Relaxed structures from a DFT study of an As dangling bond (backed by three Ga) near the interface of HfO2 on GaAs(110)

They can include metastable forms and reference structures, such as a clean host or a free molecule. Learned potentials proposed many of the starting structures, and made any amorphous part.

A periodic cell (As48Ga48H3Hf39O78, charge -1), relaxed in r2SCAN:
216
Lattice="11.3358 0 0 0 12.0234 0 -0.0142 0.5917 27.5038" pbc="T T T"
As 7.074 0.111 0.015
Ga 8.191 2.277 0.135
As 7.156 8.335 0.187
As 1.26 0.111 0.303
As 6.931 4.411 0.295
Ga 2.836 2.053 0.444
As 1.316 4.034 0.448
Ga 8.616 10.241 0.509
Ga 8.441 6.331 0.614
Ga 2.678 10.164 0.586
As 1.306 8.085 0.729
Ga 2.624 6.016 0.829
Ga 5.847 0.19 2.183
As 9.82 2.182 2.206
Ga 5.837 8.257 2.261
Ga 0.014 0.228 2.395
As 4.311 2.131 2.416
Ga 5.66 4.197 2.394
As 4.349 10.223 2.356
Ga 11.29 4.105 2.462
As 9.938 6.159 2.53
As 4.359 6.252 2.48
As 9.963 10.253 2.543
Ga 11.25 8.206 2.703
As 7.088 0.171 4.344
Ga 8.515 2.163 4.303
As 1.452 0.211 4.412
Ga 2.923 2.172 4.432
As 1.48 4.176 4.397
As 7.09 4.162 4.408
As 7.1 8.205 4.403
Ga 2.901 10.238 4.378
Ga 2.891 6.207 4.461
Ga 8.481 6.178 4.479
As 1.485 8.216 4.547
Ga 8.507 10.214 4.486
As 9.945 2.189 6.332
Ga 0.037 0.192 6.434
Ga 5.703 0.181 6.361
Ga 0.044 4.189 6.384
Ga 5.699 4.178 6.43
Ga 5.698 8.212 6.411
As 4.271 10.213 6.418
As 4.286 2.177 6.466
As 4.298 6.193 6.473
As 9.946 6.19 6.451
Ga 0.032 8.2 6.518
As 9.956 10.206 6.478
Ga 8.533 2.19 8.348
As 1.471 4.197 8.379
As 7.106 4.186 8.444
Ga 8.525 6.196 8.447
As 7.107 8.211 8.437
Ga 2.853 10.217 8.434
As 7.129 12.193 8.362
As 1.424 0.186 8.48
Ga 2.859 2.172 8.462
Ga 2.885 6.199 8.484
As 1.46 8.19 8.508
Ga 8.559 10.195 8.488
As 9.989 2.209 10.335
Ga 5.69 12.197 10.339
Ga 0.077 4.207 10.364
Ga 5.647 4.183 10.435
Ga 5.667 8.24 10.429
As 4.251 2.162 10.481
As 4.277 6.214 10.515
As 9.942 6.181 10.45
Ga 0.068 8.15 10.529
As 4.215 10.222 10.462
As 10.007 10.166 10.507
Ga 0.038 12.213 10.535
As 7.286 12.191 12.214
Ga 8.509 2.283 12.254
As 1.532 4.18 12.335
As 7.04 4.198 12.44
Ga 8.399 6.22 12.359
As 7.036 8.236 12.443
Ga 8.583 10.129 12.496
Ga 2.755 10.215 12.492
Ga 2.92 2.137 12.581
Ga 2.987 6.153 12.647
As 1.465 8.121 12.575
As 1.376 12.236 12.64
Ga 5.684 12.111 13.943
As 10.028 2.34 14.209
Ga -0.004 4.503 14.155
As 9.673 6.243 14.419
Ga 11.184 8.197 14.427
As 4.168 10.234 14.413
Ga 5.699 4.17 14.529
Ga 5.661 8.248 14.501
As 4.347 2.071 14.57
Ga 11.132 12.228 14.634
As 9.8 10.194 14.686
As 4.304 6.191 14.754
H 8.982 2.394 15.302
O 1.166 5.062 15.437
O 6.5 11.699 15.602
H 6.623 8.471 15.711
O 7.021 4.136 15.964
O 0.401 8.024 16.329
O 0.075 0.726 16.524
Hf 4.363 11.941 16.625
Hf 8.324 5.629 16.749
Hf 1.558 6.26 16.844
O 8.656 7.901 17.226
O 9.063 3.832 17.317
Hf 10.236 9.074 17.346
O 6.523 6.311 17.441
Hf 7.227 11.624 17.398
O 3.074 1.203 17.476
O 5.845 1.208 17.478
O 2.729 10.763 17.49
Hf 6.918 2.879 17.632
O 3.231 7.497 17.643
O 8.519 1.325 17.7
Hf 10.382 2.341 17.663
O 2.883 4.929 17.729
O 5.367 10.521 17.768
O 8.975 10.67 17.823
O 5.085 3.795 17.858
Hf 4.635 5.953 18.034
O 0.218 5.539 18.055
Hf 1.288 12.197 18.071
O 1.072 2.475 18.215
Hf 3.204 3.03 18.399
Hf 3.703 9.304 18.492
O 0.064 10.424 18.685
O 8.706 5.959 18.759
Hf 7.413 7.58 18.95
O 10.801 0.938 19.144
O 10.62 7.944 19.067
O 5.277 7.774 19.245
O 7.238 11.795 19.505
Hf 9.314 11.698 19.625
O 7.152 3.231 19.668
O 10.41 3.467 19.687
Hf 10.539 5.937 19.659
O 2.148 9.081 19.871
O 7.7 9.288 19.896
O 1.928 0.683 19.993
O 4.343 2.154 20.044
O 4.926 5.244 19.993
O 2.246 3.754 20.067
O 4.216 10.355 20.228
Hf 0.158 9.155 20.391
Hf 0.713 2.415 20.457
Hf 6.281 10.478 20.681
O 7.247 6.835 20.847
O 8.92 1.252 20.986
Hf 8.77 3.398 20.951
Hf 5.527 3.46 20.987
O 0.666 6.397 21.045
O 10.126 10.603 21.102
O 9.402 5.289 21.245
Hf 3.485 0.603 21.255
Hf 5.258 6.798 21.3
O 3.284 7.07 21.461
Hf 2.252 5.171 21.575
O 5.415 12.104 21.628
O 10.035 8.04 21.704
Hf 3.122 9.17 21.76
O 5.292 8.827 21.916
O 0.147 1.283 22.098
O 0.868 3.704 22.122
O 7.214 4.337 22.134
O 1.134 8.918 22.24
O 4.103 4.295 22.251
O 7.531 10.858 22.363
O 2.875 1.889 22.575
Hf 8.172 6.266 22.607
O 3.029 11.073 22.559
O 5.912 2.317 22.715
Hf 9.19 9.571 22.771
Hf 9.651 0.887 22.885
O 9.314 2.987 22.869
Hf 0.196 7.254 23.093
O 5.887 6.497 23.2
O 1.766 5.885 23.394
O 7.736 8.266 23.382
Hf 6.236 12.28 23.429
O 9.985 6.055 23.638
Hf 0.916 2.422 23.767
O 10.025 11.139 23.815
O 3.504 8.853 23.941
Hf 4.206 3.041 23.973
Hf 7.599 3.185 24.042
Hf 5.795 8.652 23.968
O 7.897 1.137 24.062
O 10.264 8.605 24.201
O 5.505 10.611 24.302
O 4.556 0.955 24.489
O 7.803 5.329 24.506
O 10.692 1.445 24.631
Hf 3.381 11.37 24.564
O 1.706 12.46 24.661
O 2.405 3.212 24.844
O 3.992 5.029 24.802
O 0.162 4.225 24.913
O 5.907 3.519 25.025
Hf 5.799 5.67 25.233
O 0.895 7.288 25.171
Hf 2.016 5.25 25.312
O 0.984 9.885 25.332
Hf 9.799 5.1 25.412
Hf 11.3 11.664 25.422
O 5.499 7.585 25.556
Hf 2.573 8.529 25.695
O 8.804 3.369 25.795
Hf 10.739 8.583 26.117
O 3.422 10.32 26.322
O 3.075 6.739 26.446
O 9.768 6.791 26.576
O 10.045 10.437 26.619
H 3.875 2.644 26.791

A periodic cell (As48Ga48H3Hf39O78, charge +1), relaxed in r2SCAN:
216
Lattice="11.3358 0 0 0 12.0234 0 -0.0142 0.5917 27.5038" pbc="T T T"
Ga 8.216 2.204 0.086
As 7.029 8.025 0.07
Ga 8.531 10.292 0.231
As 1.174 0.096 0.283
As 6.891 4.28 0.327
Ga 2.759 2.034 0.41
As 1.242 4.037 0.362
Ga 8.474 6.106 0.573
Ga 2.604 10.172 0.571
As 1.256 8.079 0.701
Ga 2.568 6.015 0.762
Ga 5.781 0.14 2.155
As 9.751 2.127 2.17
Ga 11.208 0.13 2.331
Ga 5.571 8.121 2.251
As 4.264 10.186 2.33
As 4.219 2.063 2.388
Ga 11.242 4.05 2.41
Ga 5.599 4.101 2.42
As 9.756 10.117 2.398
As 4.223 6.11 2.481
As 9.878 6.107 2.528
Ga 11.178 8.161 2.654
As 7.01 0.13 4.306
Ga 8.45 2.113 4.288
As 7.007 8.135 4.303
As 1.319 0.124 4.357
Ga 2.813 2.09 4.402
As 1.378 4.1 4.373
As 7.013 4.098 4.414
Ga 2.805 10.182 4.37
Ga 8.395 10.157 4.426
Ga 2.762 6.136 4.469
Ga 8.393 6.114 4.466
As 1.384 8.167 4.516
Ga 5.621 0.136 6.339
As 9.864 2.134 6.314
As 4.183 2.116 6.434
Ga 5.602 4.118 6.429
Ga 11.288 4.133 6.374
As 4.204 6.138 6.444
As 9.862 6.142 6.428
Ga 5.597 8.157 6.357
As 9.858 10.15 6.416
As 4.189 10.168 6.39
Ga 11.282 12.156 6.414
Ga 11.278 8.155 6.502
Ga 8.453 2.148 8.338
As 7.049 12.154 8.334
As 7.023 4.142 8.429
As 1.393 4.157 8.357
Ga 8.441 6.154 8.433
As 7.025 8.168 8.377
Ga 2.776 10.178 8.424
Ga 2.777 2.13 8.451
Ga 2.804 6.161 8.469
As 1.382 8.153 8.479
Ga 8.473 10.153 8.452
As 1.343 12.165 8.452
As 9.918 2.182 10.316
Ga 5.621 12.168 10.325
Ga 0.007 4.178 10.355
Ga 5.578 4.151 10.435
As 9.873 6.153 10.428
Ga 5.597 8.213 10.395
As 4.149 10.194 10.444
As 4.182 2.132 10.466
As 4.212 6.185 10.483
Ga -0.004 8.126 10.509
As 9.934 10.138 10.469
Ga 11.301 12.184 10.52
Ga 8.449 2.265 12.245
As 7.233 12.17 12.19
As 1.469 4.162 12.326
Ga 8.342 6.203 12.35
As 6.981 4.185 12.44
As 6.976 8.216 12.407
As 1.411 8.11 12.544
Ga 8.528 10.107 12.478
Ga 2.704 10.201 12.49
Ga 2.866 2.124 12.581
Ga 2.924 6.137 12.611
As 1.322 12.221 12.621
Ga 5.65 12.1 13.934
As 9.97 2.326 14.204
Ga 11.279 4.49 14.159
As 9.631 6.245 14.407
Ga 11.153 8.189 14.412
As 4.127 10.23 14.413
Ga 5.653 4.179 14.542
Ga 5.607 8.234 14.474
As 4.315 2.065 14.569
Ga 11.1 12.223 14.628
As 4.223 6.196 14.724
As 9.759 10.186 14.676
H 8.909 2.379 15.282
O 1.101 5.013 15.467
O 6.479 11.687 15.602
H 6.602 8.421 15.664
O 7.001 4.173 15.983
O 0.413 8.012 16.305
O 0.107 0.743 16.515
Hf 4.394 11.938 16.618
Hf 8.325 5.653 16.758
Hf 1.616 6.259 16.792
O 9.082 3.852 17.308
O 8.674 7.919 17.259
Hf 10.264 9.081 17.329
Hf 7.258 11.637 17.383
O 3.123 1.211 17.484
O 5.894 1.229 17.464
O 6.54 6.349 17.489
O 2.777 10.772 17.51
Hf 10.425 2.361 17.634
Hf 6.962 2.897 17.632
O 8.572 1.336 17.716
O 2.951 4.939 17.692
O 3.29 7.519 17.675
O 5.415 10.532 17.793
O 9.009 10.681 17.821
O 5.146 3.82 17.945
O 0.323 5.584 18.086
Hf 4.671 5.985 18.102
Hf 1.333 12.219 18.062
O 1.12 2.501 18.204
Hf 3.253 3.046 18.378
Hf 3.762 9.323 18.512
O 0.112 10.451 18.672
O 8.748 5.975 18.783
Hf 7.453 7.597 19.001
O 10.856 0.974 19.134
O 10.681 7.981 19.063
O 5.323 7.804 19.326
O 7.284 11.809 19.498
Hf 10.601 5.983 19.646
Hf 9.364 11.734 19.59
O 7.203 3.26 19.684
O 10.461 3.505 19.676
O 2.213 9.12 19.902
O 1.98 0.704 19.997
O 7.763 9.299 19.956
O 4.39 2.164 20.07
O 2.32 3.778 20.053
O 4.958 5.291 20.058
O 4.265 10.394 20.27
Hf 0.767 2.446 20.424
Hf 0.223 9.198 20.372
Hf 6.335 10.509 20.688
Hf 8.831 3.444 20.926
O 7.279 6.856 20.917
O 8.972 1.299 20.969
Hf 5.573 3.489 20.963
O 0.735 6.42 21.052
O 10.181 10.639 21.079
Hf 3.541 0.612 21.256
O 9.482 5.326 21.257
Hf 5.31 6.813 21.413
O 3.344 7.116 21.482
Hf 2.321 5.193 21.554
O 5.481 12.152 21.642
O 10.097 8.05 21.686
Hf 3.191 9.195 21.78
O 5.369 8.865 21.982
O 0.213 1.319 22.079
O 0.954 3.73 22.106
O 7.26 4.422 22.149
O 4.184 4.356 22.288
O 1.201 8.955 22.261
O 7.588 10.903 22.371
O 2.968 1.903 22.603
Hf 8.291 6.292 22.619
O 3.134 11.084 22.63
O 6.002 2.376 22.737
Hf 9.244 9.607 22.721
Hf 9.714 0.927 22.85
O 9.368 3.036 22.852
Hf 0.265 7.272 23.059
O 1.855 5.919 23.388
O 5.817 6.635 23.413
O 7.791 8.308 23.36
Hf 6.318 12.323 23.428
Hf 1 2.448 23.74
O 10.078 6.059 23.652
O 10.075 11.169 23.775
Hf 4.29 3.098 23.982
Hf 7.658 3.228 23.998
Hf 5.9 8.716 24.026
O 3.656 8.803 24.033
O 7.973 1.184 24.058
O 10.301 8.617 24.159
O 5.605 10.66 24.359
O 4.659 1.027 24.523
O 7.871 5.37 24.518
O 10.757 1.476 24.597
Hf 3.472 11.465 24.602
O 1.759 12.48 24.686
O 2.487 3.262 24.822
O 0.252 4.215 24.856
O 4.083 5.074 24.884
O 5.997 3.62 25.047
O 0.92 7.288 25.175
Hf 2.091 5.286 25.285
Hf 5.903 5.679 25.32
O 0.965 9.896 25.329
Hf 9.904 5.068 25.406
Hf -0.009 11.695 25.379
Hf 2.55 8.589 25.683
O 8.86 3.379 25.8
O 6.166 7.798 25.905
Hf 10.731 8.571 26.067
O 3.424 10.363 26.331
O 3.198 6.838 26.431
O 9.969 10.429 26.523
O 9.772 6.771 26.565
H 3.817 2.561 26.777
As 6.925 0.694 27.413

A periodic cell (As48Ga48H3Hf39O78, charge +1), relaxed in r2SCAN:
216
Lattice="11.3358 0 0 0 12.0234 0 -0.0142 0.5917 27.5038" pbc="T T T"
As 7.073 0.099 0.004
Ga 8.208 2.257 0.093
As 1.26 0.094 0.307
As 6.921 4.36 0.295
Ga 2.847 2.016 0.432
As 1.363 4.02 0.447
As 7.255 8.277 0.398
Ga 8.648 10.271 0.456
Ga 8.479 6.208 0.599
Ga 2.671 10.142 0.578
As 1.306 8.069 0.728
Ga 2.647 6.016 0.803
Ga 5.86 0.164 2.178
As 9.821 2.165 2.191
Ga 5.792 8.228 2.345
Ga 0.011 0.208 2.385
As 4.311 2.109 2.418
Ga 11.309 4.069 2.428
Ga 5.667 4.165 2.393
As 4.339 10.217 2.362
As 9.948 6.133 2.55
As 4.354 6.222 2.492
As 9.96 10.223 2.547
Ga 11.257 8.173 2.684
As 7.087 0.168 4.343
Ga 8.526 2.148 4.29
As 1.436 0.197 4.418
Ga 2.914 2.151 4.42
As 7.081 4.146 4.415
As 1.464 4.169 4.395
Ga 2.894 10.224 4.378
Ga 8.478 6.146 4.48
Ga 2.88 6.187 4.455
As 1.475 8.213 4.55
As 7.114 8.194 4.451
Ga 8.511 10.203 4.49
As 9.933 2.19 6.333
Ga 0.035 0.187 6.442
Ga 5.696 0.173 6.356
Ga 0.034 4.179 6.378
Ga 5.689 4.166 6.43
Ga 5.685 8.208 6.433
As 4.255 10.217 6.424
As 4.265 2.179 6.46
As 4.281 6.197 6.474
As 9.936 6.19 6.458
Ga 0.025 8.19 6.516
As 9.95 10.21 6.491
Ga 8.522 2.188 8.347
As 7.107 0.181 8.359
As 1.453 4.205 8.375
As 7.087 4.196 8.443
Ga 8.51 6.198 8.449
Ga 2.842 10.216 8.44
As 1.41 0.195 8.492
Ga 2.85 2.174 8.463
Ga 2.873 6.196 8.483
As 1.442 8.2 8.514
As 7.093 8.221 8.454
Ga 8.547 10.199 8.497
As 9.969 2.223 10.331
Ga 5.674 12.204 10.344
Ga 0.062 4.213 10.364
Ga 5.632 4.187 10.438
As 9.922 6.194 10.448
Ga 5.651 8.248 10.442
As 4.233 2.175 10.479
As 4.259 6.229 10.512
Ga 0.049 8.156 10.534
As 4.196 10.237 10.469
As 9.987 10.184 10.512
Ga 0.027 12.22 10.55
As 7.267 12.206 12.21
Ga 8.494 2.292 12.255
As 1.514 4.193 12.326
As 7.023 4.214 12.436
Ga 8.382 6.23 12.361
As 7.018 8.252 12.451
Ga 8.569 10.141 12.511
Ga 2.732 10.223 12.498
Ga 2.907 2.15 12.588
Ga 2.969 6.159 12.646
As 1.445 8.136 12.571
As 1.36 12.253 12.649
Ga 5.667 12.12 13.945
As 10.01 2.359 14.2
Ga 11.319 4.518 14.152
As 9.659 6.258 14.41
Ga 11.168 8.209 14.429
As 4.151 10.247 14.409
Ga 5.688 4.178 14.534
Ga 5.637 8.258 14.505
As 4.334 2.087 14.568
Ga 11.109 12.246 14.646
As 4.287 6.204 14.737
As 9.782 10.209 14.681
H 8.959 2.426 15.287
O 1.163 5.096 15.411
O 6.478 11.701 15.6
H 6.595 8.487 15.715
O 7.012 4.147 15.955
O 0.394 8.039 16.316
O 0.072 0.739 16.516
Hf 4.364 11.942 16.636
Hf 8.318 5.642 16.749
Hf 1.558 6.272 16.839
O 8.653 7.906 17.22
O 9.054 3.841 17.311
Hf 10.235 9.078 17.35
O 6.517 6.32 17.439
Hf 7.234 11.638 17.391
O 3.073 1.209 17.47
O 5.845 1.216 17.474
O 2.73 10.767 17.49
Hf 6.918 2.888 17.625
O 3.232 7.503 17.639
O 8.519 1.335 17.684
Hf 10.381 2.355 17.667
O 2.882 4.934 17.712
O 5.37 10.527 17.777
O 8.978 10.677 17.814
O 5.087 3.804 17.861
O 0.213 5.541 18.037
Hf 4.632 5.957 18.039
Hf 1.288 12.206 18.067
O 1.074 2.478 18.21
Hf 3.203 3.035 18.39
Hf 3.703 9.31 18.491
O 0.064 10.431 18.685
O 8.707 5.969 18.756
Hf 7.414 7.59 18.948
O 10.802 0.944 19.139
O 10.631 7.949 19.06
O 5.276 7.782 19.249
O 7.247 11.803 19.494
Hf 10.543 5.941 19.649
Hf 9.322 11.698 19.62
O 7.155 3.235 19.663
O 10.414 3.472 19.679
O 2.155 9.082 19.874
O 7.709 9.295 19.896
O 1.93 0.685 19.991
O 4.34 2.153 20.045
O 4.915 5.249 19.996
O 2.248 3.76 20.057
O 4.208 10.377 20.231
Hf 0.167 9.162 20.386
Hf 0.718 2.417 20.451
Hf 6.281 10.487 20.665
O 7.248 6.836 20.843
Hf 8.774 3.401 20.941
O 8.93 1.258 20.984
Hf 5.527 3.462 20.973
O 0.672 6.394 21.042
O 10.136 10.609 21.101
Hf 3.492 0.594 21.248
O 9.408 5.292 21.235
Hf 5.26 6.809 21.294
O 3.288 7.075 21.462
Hf 2.266 5.171 21.564
O 5.428 12.115 21.622
O 10.047 8.042 21.693
Hf 3.13 9.171 21.756
O 5.298 8.836 21.904
O 0.162 1.283 22.097
O 0.891 3.7 22.125
O 7.216 4.347 22.125
O 1.143 8.924 22.246
O 4.107 4.288 22.251
O 7.539 10.862 22.352
O 2.893 1.872 22.59
Hf 8.183 6.267 22.592
O 3.058 11.067 22.581
O 5.933 2.324 22.716
Hf 9.197 9.576 22.753
Hf 9.664 0.897 22.878
O 9.321 2.995 22.865
Hf 0.205 7.25 23.072
O 5.872 6.511 23.208
O 1.778 5.89 23.387
O 7.746 8.268 23.355
Hf 6.259 12.277 23.417
O 9.999 6.05 23.623
Hf 0.947 2.415 23.759
O 10.034 11.141 23.811
Hf 4.225 3.047 23.969
Hf 7.591 3.186 24.013
Hf 5.815 8.655 23.957
O 3.541 8.818 23.951
O 7.911 1.141 24.062
O 10.257 8.596 24.195
O 5.534 10.613 24.315
O 4.59 0.965 24.5
O 7.814 5.325 24.492
O 10.713 1.448 24.627
Hf 3.417 11.391 24.57
O 1.72 12.446 24.679
O 4.008 5.046 24.793
O 2.429 3.213 24.852
O 0.186 4.221 24.914
O 5.919 3.532 25.031
Hf 5.819 5.688 25.212
O 0.894 7.276 25.176
Hf 2.036 5.254 25.292
O 0.969 9.869 25.341
Hf 9.815 5.083 25.381
Hf 11.303 11.664 25.403
O 5.682 7.62 25.6
Hf 2.566 8.537 25.672
O 8.814 3.364 25.792
Hf 10.74 8.566 26.094
O 3.421 10.316 26.324
O 3.116 6.763 26.434
O 9.771 6.76 26.581
O 10.029 10.425 26.613
H 3.902 2.581 26.798

A periodic cell (As48Ga48H3Hf39O78, charge +1), relaxed in HSE06:
216
Lattice="11.3358 0 0 0 12.0234 0 -0.0142 0.5917 27.5038" pbc="T T T"
As 7.022 8.003 0.05
Ga 8.217 2.198 0.084
Ga 8.533 10.288 0.221
As 1.169 0.092 0.284
As 6.893 4.273 0.327
Ga 2.755 2.028 0.409
As 1.238 4.03 0.362
Ga 8.481 6.093 0.57
Ga 2.602 10.172 0.568
As 1.254 8.074 0.703
Ga 2.565 6.008 0.757
Ga 5.782 0.135 2.153
As 9.748 2.124 2.166
Ga 5.562 8.113 2.243
Ga 11.202 0.123 2.332
As 4.263 10.183 2.327
As 4.216 2.056 2.386
Ga 11.239 4.047 2.412
Ga 5.596 4.093 2.419
As 9.749 10.114 2.389
As 4.218 6.102 2.478
As 9.879 6.105 2.526
Ga 11.173 8.161 2.658
As 7.009 0.127 4.302
Ga 8.45 2.11 4.285
As 7.002 8.131 4.29
As 1.317 0.12 4.354
Ga 2.813 2.085 4.402
As 1.377 4.095 4.37
As 7.012 4.095 4.412
Ga 2.806 10.18 4.368
Ga 8.392 10.152 4.422
Ga 2.759 6.132 4.467
Ga 8.391 6.112 4.465
As 1.385 8.166 4.515
As 9.863 2.131 6.312
Ga 5.598 8.155 6.35
Ga 5.621 12.157 6.337
As 4.183 2.113 6.433
Ga 5.601 4.115 6.429
Ga 11.287 4.131 6.372
As 4.205 6.136 6.44
As 9.861 6.14 6.424
As 9.856 10.147 6.412
As 4.188 10.166 6.388
Ga 11.281 12.153 6.413
Ga 11.277 8.152 6.501
Ga 8.453 2.147 8.336
As 7.05 12.152 8.332
As 7.023 4.14 8.429
As 1.394 4.155 8.354
Ga 8.442 6.153 8.431
As 7.025 8.167 8.371
Ga 2.777 10.177 8.422
Ga 8.474 10.151 8.45
Ga 2.777 2.127 8.452
Ga 2.805 6.16 8.466
As 1.383 8.152 8.477
As 1.34 12.163 8.452
As 9.92 2.182 10.314
Ga 5.622 12.166 10.323
Ga 0.009 4.178 10.354
Ga 5.578 4.15 10.436
As 9.874 6.152 10.426
Ga 5.599 8.213 10.389
As 4.148 10.194 10.444
As 4.182 2.129 10.467
As 4.214 6.186 10.479
Ga -0.002 8.124 10.507
As 9.936 10.136 10.466
Ga 11.302 12.183 10.522
Ga 8.449 2.269 12.243
As 7.244 12.168 12.182
As 1.473 4.162 12.323
Ga 8.343 6.203 12.347
As 6.978 4.186 12.444
As 6.975 8.216 12.403
As 1.412 8.109 12.542
Ga 8.532 10.101 12.477
Ga 2.704 10.201 12.491
Ga 2.866 2.121 12.581
Ga 2.927 6.137 12.604
As 1.32 12.221 12.623
Ga 5.664 12.094 13.929
As 9.975 2.335 14.197
Ga 11.29 4.497 14.16
As 9.635 6.249 14.404
Ga 11.16 8.192 14.414
As 4.134 10.234 14.409
Ga 5.652 4.178 14.549
Ga 5.605 8.232 14.47
As 4.326 2.055 14.56
Ga 11.101 12.233 14.629
As 4.217 6.196 14.719
As 9.766 10.19 14.673
H 8.924 2.394 15.286
O 1.095 5.016 15.479
O 6.466 11.689 15.612
H 6.608 8.405 15.662
O 6.992 4.175 15.997
O 0.413 8.018 16.305
O 0.106 0.758 16.516
Hf 4.393 11.949 16.616
Hf 8.321 5.652 16.76
Hf 1.626 6.266 16.791
O 9.072 3.847 17.312
O 8.672 7.916 17.261
Hf 10.258 9.08 17.329
Hf 7.251 11.634 17.389
O 3.121 1.224 17.479
O 5.898 1.229 17.469
O 6.543 6.348 17.502
O 2.779 10.787 17.513
Hf 10.423 2.362 17.637
Hf 6.96 2.897 17.643
O 8.574 1.334 17.727
O 2.962 4.944 17.688
O 3.298 7.523 17.681
O 5.408 10.539 17.793
O 9.001 10.678 17.821
O 5.149 3.822 17.967
O 0.342 5.607 18.099
Hf 4.674 5.987 18.112
Hf 1.336 12.236 18.062
O 1.12 2.503 18.209
Hf 3.251 3.053 18.383
Hf 3.758 9.333 18.513
O 0.099 10.46 18.673
O 8.755 5.975 18.778
Hf 7.457 7.59 19.004
O 10.863 0.982 19.132
O 10.679 7.989 19.068
O 5.323 7.795 19.333
O 7.292 11.801 19.5
Hf 10.606 5.989 19.648
Hf 9.369 11.743 19.581
O 7.202 3.258 19.694
O 10.462 3.508 19.676
O 2.21 9.137 19.905
O 1.985 0.717 19.996
O 2.315 3.788 20.05
O 7.743 9.292 19.955
O 4.384 2.173 20.079
O 4.95 5.296 20.072
O 4.271 10.385 20.27
Hf 0.768 2.453 20.423
Hf 0.219 9.21 20.373
Hf 6.335 10.509 20.692
Hf 8.831 3.447 20.926
O 7.277 6.851 20.922
O 8.983 1.302 20.97
Hf 5.57 3.495 20.969
O 0.734 6.411 21.062
O 10.17 10.64 21.075
Hf 3.542 0.62 21.261
O 9.477 5.33 21.255
Hf 5.309 6.828 21.41
O 3.345 7.121 21.487
Hf 2.325 5.192 21.562
O 5.479 12.155 21.641
O 10.105 8.061 21.685
Hf 3.186 9.199 21.781
O 5.364 8.87 21.99
O 0.215 1.329 22.078
O 0.969 3.725 22.109
O 7.261 4.417 22.15
O 4.183 4.348 22.296
O 1.2 8.955 22.255
O 7.578 10.896 22.376
O 2.97 1.901 22.615
Hf 8.289 6.288 22.622
O 3.134 11.088 22.622
O 6 2.378 22.743
Hf 9.243 9.61 22.721
Hf 9.72 0.936 22.852
O 9.362 3.037 22.852
Hf 0.262 7.273 23.054
O 1.856 5.927 23.389
O 5.813 6.649 23.422
O 7.791 8.309 23.359
Hf 6.318 12.325 23.426
Hf 1.014 2.441 23.738
O 10.073 6.065 23.654
O 10.072 11.174 23.769
O 7.973 1.186 24.049
Hf 4.291 3.092 23.989
Hf 7.658 3.227 23.998
Hf 5.902 8.721 24.025
O 3.654 8.832 24.044
O 10.3 8.618 24.154
O 5.607 10.665 24.361
O 4.661 1.02 24.519
O 7.87 5.365 24.514
O 10.768 1.472 24.591
Hf 3.479 11.453 24.599
O 1.761 12.463 24.687
O 2.489 3.265 24.823
O 0.256 4.22 24.855
O 4.086 5.07 24.892
O 5.999 3.627 25.045
O 0.917 7.291 25.172
Hf 2.09 5.285 25.282
Hf 5.903 5.674 25.319
O 0.957 9.889 25.338
Hf 9.907 5.065 25.401
Hf -0.007 11.69 25.375
Hf 2.54 8.589 25.691
O 8.86 3.382 25.8
O 6.181 7.817 25.921
Hf 10.729 8.566 26.061
O 3.415 10.363 26.332
O 3.19 6.837 26.426
O 9.964 10.424 26.514
O 9.772 6.764 26.563
H 3.82 2.551 26.776
As 6.922 0.688 27.412
